Relaxed surfaces of Na3SeS2 (P-62m)

Miller indices refer to the conventional cell with roughly a = 7.6 Å, c = 5.5 Å. A slab's termination, or an adsorbate's site, needn't be the most stable one. Unless it was free, the lattice is the bulk crystal's, which may come from another functional.

A (10-11) slab (36 Na, 24 S and 12 Se atoms), relaxed in r2SCAN+rVV10 with the first 26 atoms held:
72
Lattice="9.411 0 0 3.1519 14.0157 0 0 0 27.4581" pbc="T T F"
Na 2.616 6.841 11.623
Na 8.897 13.849 11.623
Na 8.565 2.307 12.207
S 10.386 4.638 12.194
Na 5.435 9.315 12.207
S 7.256 11.646 12.194
Se 5.608 2.504 12.799
Se 2.478 9.512 12.799
Na 2.693 2.569 12.992
Na 8.975 9.577 12.992
S 0.975 0.435 13.598
S 7.256 7.443 13.598
Na 5.173 5.346 13.729
Na 11.455 12.354 13.729
S 2.222 5.195 13.86
S 8.503 12.203 13.86
Na 8.897 5.34 14.466
Na 5.768 12.347 14.466
Se 7 3.126 14.659
Se 3.87 10.134 14.659
Na 5.173 0.792 15.251
S 2.222 0.992 15.265
Na 2.044 7.8 15.251
S 8.503 8 15.265
Na 8.897 1.241 15.835
Na 5.768 8.249 15.835
Na 5.292 12.505 7.612
S 4.3 10.086 8.048
Se 2.612 1.239 8.128
S 7.42 3.238 8.062
Se 8.963 8.448 8.233
Na 5.663 1.163 8.303
Na 2.417 8.011 8.286
Na 6.081 8.029 8.683
Na 9.091 1.219 8.81
S 10.418 13.033 9.33
S 4.092 6.029 9.375
Na 1.993 3.929 9.606
S 5.457 10.777 9.722
Na 8.373 10.925 9.666
S 8.582 3.728 9.788
Na 5.774 3.94 10.169
Na 2.591 10.882 10.167
Se 3.617 1.525 10.314
Se 9.958 8.607 10.432
Na 8.316 6.277 10.969
S 5.357 6.629 11.012
S 11.633 13.58 11.022
Na 5.122 13.305 11.172
Na 8.686 10.684 16.284
S 10.415 13.028 16.427
Na 2.38 3.645 16.494
S 4.104 6.081 16.456
Se 8.962 3.934 17.013
Se 5.911 10.994 17.147
Na 5.837 3.96 17.291
Na 2.76 10.971 17.281
S 4.11 1.736 17.663
S 10.343 8.762 17.74
Na 8.306 6.647 17.775
Na 5.215 13.83 17.888
S 5.392 6.62 18.096
S 11.63 13.566 18.124
Na 8.8 13.709 18.645
Na 2.557 6.453 18.777
Na 4.951 9.163 19.148
Na 8.017 2.22 19.178
Se 9.783 4.555 19.2
Se 6.787 11.546 19.338
S 5.258 2.27 19.387
S 2.206 9.163 19.423
Na 9.16 10.062 19.835

A (10-10) slab (12 Na, 8 S and 4 Se atoms), relaxed in r2SCAN+rVV10:
24
Lattice="5.4463 0 0 0 7.6749 0 0 0 26.268" pbc="T T F"
S 1.654 0.034 7.657
S 3.793 0.034 7.657
Na 0 2.141 7.665
Na 2.723 5.286 7.744
Se 1.204 3.842 9.736
Se 4.242 3.842 9.736
Na 0 6.674 9.776
Na 2.723 1.301 9.856
Na 2.723 5.099 11.923
S 1.645 0.001 12.088
S 3.801 0.001 12.088
Na 0 2.441 12.196
Na 0 6.279 14.072
S 1.645 3.839 14.18
S 3.801 3.839 14.18
Na 2.723 1.262 14.345
Na 2.723 5.138 16.412
Se 1.204 0.005 16.532
Se 4.242 0.005 16.532
Na 0 2.837 16.492
Na 2.723 1.448 18.524
S 1.654 3.872 18.611
S 3.793 3.872 18.611
Na 0 5.979 18.603

A (10-11) slab (18 Na, 12 S and 6 Se atoms), relaxed in r2SCAN+rVV10 with the first 12 atoms held:
36
Lattice="7.6749 0 0 3.8375 8.5931 0 0 0 26.8872" pbc="T T F"
Na 2.495 5.178 11.623
Na 5.223 0.168 12.207
S 3.837 2.781 12.194
Se 7.675 6.141 12.799
Na 6.427 3.507 12.992
S 7.675 1.068 13.598
Na 4.903 6.904 13.729
S 3.837 4.147 13.86
Na 2.59 1.708 14.466
Se 7.675 7.666 14.659
S 7.675 2.433 15.265
Na 9.061 5.047 15.251
Na 2.093 1.362 7.658
Se 7.471 2.962 7.999
S 7.749 8.059 8.002
Na 8.961 5.595 8.294
Na 6.43 0.285 8.798
S 3.846 6.253 9.242
S 3.834 0.832 9.669
Na 4.92 3.549 9.717
Se 7.749 3.91 10.233
Na 6.44 6.831 10.238
S 3.802 7.603 10.924
Na 1.468 1.533 11.289
Na 6.352 0.038 15.873
S 3.897 6.218 16.393
Na 5.373 3.659 16.76
Se 3.893 1.191 16.933
Na 6.472 6.951 17.358
S 7.891 4.482 17.643
Na 1.126 1.81 17.933
S 3.857 7.602 18.045
Na 2.755 5.016 18.767
Se 3.822 2.226 19.108
Na 8.985 8.225 19.192
S 7.844 5.712 19.384

A (11-22) slab (30 Na, 20 S and 10 Se atoms), relaxed in r2SCAN+rVV10 with the first 24 atoms held:
60
Lattice="9.411 0 0 0 13.2933 0 0 0 26.8063" pbc="T T F"
Na 8.565 0 11.852
Na 8.303 4.246 12.037
Na 8.303 9.047 12.037
S 5.351 4.431 12.114
S 5.351 8.862 12.114
Se 0.719 6.647 12.216
Se 5.608 0 12.475
S 0.975 2.216 12.577
S 0.975 11.078 12.577
Na 2.693 0 12.679
Na 2.616 4.486 12.734
Na 2.616 8.807 12.734
Na 5.435 6.647 14.072
S 2.222 2.216 14.335
Na 5.173 2.401 14.258
Na 5.173 10.893 14.258
S 2.222 11.078 14.335
Se 7 0 14.437
Se 2.478 6.647 14.696
S 7.256 4.431 14.798
S 7.256 8.862 14.798
Na 8.975 6.647 14.9
Na 8.897 2.161 14.955
Na 8.897 11.133 14.955
Na 5.69 0.127 7.739
Se 2.733 12.964 7.802
Na 9.233 0.049 8.183
S 7.51 2.205 8.157
S 7.43 11.179 8.158
Na 8.551 8.814 8.452
Se 3.768 0.14 9.938
Na 1.991 2.389 9.902
Na 2.127 11.047 9.95
S 8.621 11.07 9.949
S 8.62 2.095 9.986
Na 2.512 6.642 9.984
Se 8.976 6.497 10.069
S 4.131 4.468 10.344
S 4.175 8.859 10.31
Na 5.861 2.245 10.367
Na 5.767 11.179 10.421
Na 5.959 6.601 10.484
Na 2.313 0.009 16.117
Na 2.004 4.165 16.411
Na 2.001 9.125 16.422
S 8.432 4.409 16.603
S 8.428 8.885 16.605
Se 3.638 6.651 16.833
Se 8.981 0.001 16.935
S 4.032 2.145 16.937
S 4.027 11.151 16.923
Na 5.885 0.004 17.039
Na 5.631 4.441 17.143
Na 5.626 8.855 17.142
Na 8.034 2.223 18.482
Na 8.024 11.072 18.481
S 5.218 2.16 18.725
S 5.206 11.14 18.715
Na 3.439 0.009 19.176
Se 0.433 13.284 19.195

A (11-20) slab (18 Na, 12 S and 6 Se atoms), relaxed in r2SCAN+rVV10 with the first 12 atoms held:
36
Lattice="5.4463 0 0 0 13.2933 0 0 0 25.2233" pbc="T T F"
Na 2.723 6.647 11.247
Na 2.723 2.161 11.342
Na 2.723 11.133 11.342
Se 1.203 0 12.59
Se 4.243 0 12.59
S 1.646 4.431 12.59
S 3.801 4.431 12.59
S 1.646 8.862 12.59
S 3.801 8.862 12.59
Na 0 6.647 13.655
Na 0 2.401 13.976
Na 0 10.893 13.976
Na 2.723 0 7.621
Na 2.723 4.459 7.717
Na 2.723 8.834 7.717
Se 1.195 6.647 8.708
Se 4.251 6.647 8.708
S 1.639 2.199 8.761
S 3.807 2.199 8.761
S 1.639 11.095 8.761
S 3.807 11.095 8.761
Na 0 0 9.848
Na 0 4.233 10.143
Na 0 9.06 10.143
Na 2.723 0 15.059
Na 2.723 4.497 15.178
Na 2.723 8.796 15.178
S 1.655 2.196 16.445
S 3.791 2.196 16.445
S 1.655 11.098 16.445
S 3.791 11.098 16.445
Se 1.217 6.647 16.48
Se 4.229 6.647 16.48
Na 0 0 17.166
Na 0 4.212 17.444
Na 0 9.081 17.444

A (10-12) slab (30 Na, 20 S and 10 Se atoms), relaxed in r2SCAN+rVV10 with the first 27 atoms held:
60
Lattice="7.6749 0 0 0 14.3658 0 0 0 28.6895" pbc="T T F"
Na 5.223 12.502 11.697
Na 6.427 5.097 11.788
S 0 7.606 11.924
S 3.837 0.639 12.45
Na 2.495 3.097 12.607
Na 1.065 10.28 12.607
S 3.837 5.556 12.764
S 0 12.954 13.29
Na 6.427 1.098 13.426
Na 5.223 8.059 13.517
Se 3.837 10.736 13.72
Se 0 3.674 14.014
Na 1.386 6.351 14.217
Na 2.59 13.312 14.307
S 3.837 1.456 14.444
S 0 8.854 14.97
Na 4.903 4.13 15.127
Na 6.333 11.313 15.127
S 0 13.771 15.284
S 3.837 6.804 15.81
Na 2.59 9.313 15.946
Na 1.386 1.908 16.037
Se 0 4.586 16.24
Se 3.837 11.889 16.533
Na 5.223 0.201 16.736
Na 6.427 7.162 16.827
S 0 9.671 16.964
S 3.938 13.1 7.561
Na 1.517 14.065 7.66
S 0.211 11.485 8.297
Na 6.249 13.599 8.639
Se 7.481 1.928 8.667
Na 2.717 11.355 9.255
Na 1.245 4.405 9.463
S 3.677 13.988 9.508
Na 6.665 9.423 9.842
S 0.054 6.884 9.911
Na 4.864 2.1 10.165
S 0.044 11.923 10.393
S 3.804 4.767 10.762
Na 2.611 7.307 10.943
Se 0.003 2.351 11.048
Na 1.423 14.211 11.165
Se 3.976 9.854 11.403
S 3.775 2.602 17.51
Na 0.904 12.382 17.472
Na 2.465 5.146 17.593
S 3.861 7.59 17.808
S 0.033 0.591 18.157
Na 6.387 2.998 18.485
Na 5.409 9.823 18.633
Se 3.262 11.737 18.894
Na 1.576 8.752 19.071
Na 2.62 0.582 19.322
Se 0.069 5.95 19.262
S 3.785 3.443 19.482
Na 4.949 5.964 19.835
S 0.096 1.278 20.18
Se 6.965 7.857 20.544
Na 1.268 3.666 20.59

A (11-21) slab (24 Na, 16 S and 8 Se atoms), relaxed in r2SCAN+rVV10 with the first 21 atoms held:
48
Lattice="9.411 0 0 0.0224 9.411 0 0 0 27.1128" pbc="T T F"
Na 3.71 3.702 11.711
Na 6.84 0.487 11.788
Na 0.504 6.839 11.788
Se 7 6.983 11.933
Na 1.153 1.15 12.111
S 4.104 0.965 12.188
S 0.975 4.102 12.188
Na 7.434 4.025 12.373
Na 4.043 7.425 12.373
S 5.351 2.209 13.429
S 2.222 5.346 13.429
Se 8.76 8.739 13.684
Na 6.862 6.846 14.848
Na 3.633 0.572 14.925
Na 0.581 3.632 14.925
Se 0.719 0.717 15.07
Na 4.305 4.294 15.248
S 7.256 4.109 15.325
S 4.127 7.246 15.325
Na 7.173 1.158 15.51
Na 1.175 7.17 15.51
Se 2.421 2.415 7.272
Na 0.615 0.614 8.497
Na 6.553 3.501 8.606
Na 3.517 6.545 8.606
Se 3.746 3.737 8.817
S 7.235 0.931 8.954
S 0.949 7.233 8.954
Na 4.138 0.978 9.327
Na 0.987 4.136 9.327
Na 7.674 7.656 9.274
S 8.424 2.195 10.233
Se 5.753 5.739 10.181
S 2.215 8.419 10.233
S 8.449 5.372 16.576
S 5.392 8.436 16.576
Se 2.64 2.634 16.797
Na 6.662 3.678 18.047
Na 3.694 6.654 18.047
Na 0.7 0.698 18.153
Na 7.733 7.715 18.207
S 7.218 1.006 18.289
S 1.023 7.216 18.289
Na 4.321 0.822 18.641
Se 3.813 3.804 18.56
Na 0.832 4.319 18.641
S 8.377 2.276 19.54
S 2.296 8.372 19.54

A (21-32) slab (36 Na, 24 S and 12 Se atoms), relaxed in r2SCAN+rVV10 with the first 30 atoms held:
72
Lattice="9.411 0 0 3.1072 15.9883 0 0 0 26.8296" pbc="T T F"
Na 5.678 15.127 11.318
S 7.189 7.266 11.418
Na 8.497 12.587 11.406
S 8.414 15.518 11.804
Na 11.365 15.714 11.764
Na 5.701 2.306 11.873
S 10.319 10.342 12.034
S 8.436 2.605 12.419
Na 1.977 2.494 12.586
Na 8.907 5.367 12.565
Se 2.411 5.481 12.734
Se 3.781 13.619 12.949
Na 2.549 8.367 13.165
S 4.06 0.506 13.265
Na 5.368 5.827 13.252
Na 8.236 8.954 13.611
S 5.284 8.757 13.65
Na 5.678 11.534 13.719
S 7.189 3.582 13.88
S 8.414 11.833 14.266
Na 11.365 11.722 14.432
Na 8.885 14.595 14.411
Se 11.8 14.709 14.581
Se 10.062 6.858 14.796
Na 8.83 1.607 15.011
S 4.037 9.734 15.111
Na 5.345 15.055 15.099
S 2.155 1.997 15.496
Na 5.106 2.194 15.457
Na 2.549 4.774 15.566
Se 6.968 2.016 7.304
Na 9.08 12.218 7.901
S 11.513 13.217 8.043
Na 11.879 15.957 8.117
Na 4.843 13.3 8.314
S 2.192 0.076 8.605
Na 2.823 2.699 8.792
Se 6.721 10.946 8.801
Na 5.242 0.14 9.012
Se 5.627 2.965 9.07
Na 5.859 5.756 9.465
S 10.248 14.057 9.567
Na 8.414 3.23 9.667
S 8.425 6.359 9.894
S 0.997 1.084 10.096
Na 8.694 9.163 10.081
Na 1.679 6.773 10.284
S 2.112 9.463 10.471
Se 3.545 4.69 10.726
Na 2.642 12.181 10.71
Se 5.739 12.155 10.718
Na 5.055 9.363 10.941
S 7.143 12.693 15.754
S 5.312 5.042 15.867
Na 5.86 7.732 16.219
Na 8.151 4.889 16.292
Se 6.787 0.2 16.501
Se 8.786 7.758 16.654
Na 8.898 10.699 16.809
S 0.893 2.971 16.936
Na 2.357 8.249 16.982
S 11.572 11.175 17.159
Na 4.838 11.739 17.222
S 4.191 6.025 17.404
Na 11.878 14.017 17.617
S 5.406 14.39 17.732
Na 8.251 14.074 18.117
Na 2.883 1.153 18.176
Se 5.847 0.929 18.588
Na 8.724 1.25 18.574
S 10.284 12.057 18.623
S 4.251 15.312 19.26
